Relaxed point defects in TbH3 (P-3c1)

Each is one defect in a periodic cell, named by the atoms that it adds and removes. Nearby atoms may have rearranged, and its site needn't be the most stable one. Unless it was free, the lattice is the bulk crystal's, which may come from another functional.

One Tb vacancy (H54Tb17), relaxed in r2SCAN:
71
Lattice="6.3621 0 -6.6352 -3.1811 5.5098 -6.6352 3.1811 5.5098 6.6352" pbc="T T T"
H 3.226 5.426 -11.721
H 1.064 5.577 -10.5
H 4.213 7.488 -10.475
Tb 4.254 3.664 -8.273
Tb 4.305 7.334 -8.265
Tb 1.046 5.55 -8.201
H 3.196 5.515 -8.081
H -1.034 5.512 -7.272
H 5.105 1.817 -7.161
H 2.252 3.451 -7.15
H 1.965 7.372 -7.189
H 5.427 5.668 -7.146
H 5.551 9.055 -7.13
H 1.516 5.401 -6.055
H 4.285 3.818 -5.959
H 4.097 7.405 -5.971
H -0.29 4.006 -5.545
H 0.018 7.34 -5.476
H 6.384 7.386 -5.353
H 3.219 1.844 -5.169
Tb 5.403 1.811 -4.912
Tb 2.229 3.733 -4.907
Tb 5.33 5.541 -4.904
Tb 2.055 7.291 -4.935
Tb 5.232 9.183 -4.888
H -0.527 4.142 -4.83
H 6.36 3.725 -4.638
H 3.259 5.544 -4.583
H 3.143 9.161 -4.554
H 1.076 1.999 -3.869
H 4.209 3.605 -3.864
H 1.213 5.491 -3.853
H 7.302 8.869 -3.875
H 0.979 9.022 -3.873
H 7.325 5.671 -3.838
H 4.465 7.324 -3.826
H 5.386 1.846 -2.632
H 2.132 3.75 -2.63
H -1.067 5.413 -2.58
H 5.272 5.41 -2.626
H 2.252 7.357 -2.639
H 5.261 9.289 -2.619
H 0.031 7.374 -2.057
H 3.192 1.844 -2.002
H 6.381 7.341 -2.015
Tb 1.084 9.223 -1.714
Tb 4.242 3.656 -1.579
Tb 1.045 5.545 -1.623
Tb 7.422 5.533 -1.589
Tb 4.298 7.358 -1.603
Tb 1.111 1.824 -1.547
H 0.027 3.673 -1.471
H 3.209 9.184 -1.416
H 6.391 3.675 -1.346
H 3.194 5.541 -1.344
H 2.241 3.575 -0.556
H 5.402 5.734 -0.529
H 1.851 7.526 -0.449
H 0.807 2.193 0.57
H 4.362 3.837 0.653
H 7.365 5.304 0.654
H 1.226 5.446 0.681
H 4.052 7.373 0.673
Tb 2.125 3.569 1.7
Tb 5.331 5.525 1.714
Tb 2.109 7.239 1.76
H 3.192 5.475 2.069
H 5.274 5.463 3.918
H 2.071 3.781 3.984
H 2.252 7.343 4.014
H 3.183 5.523 5.111
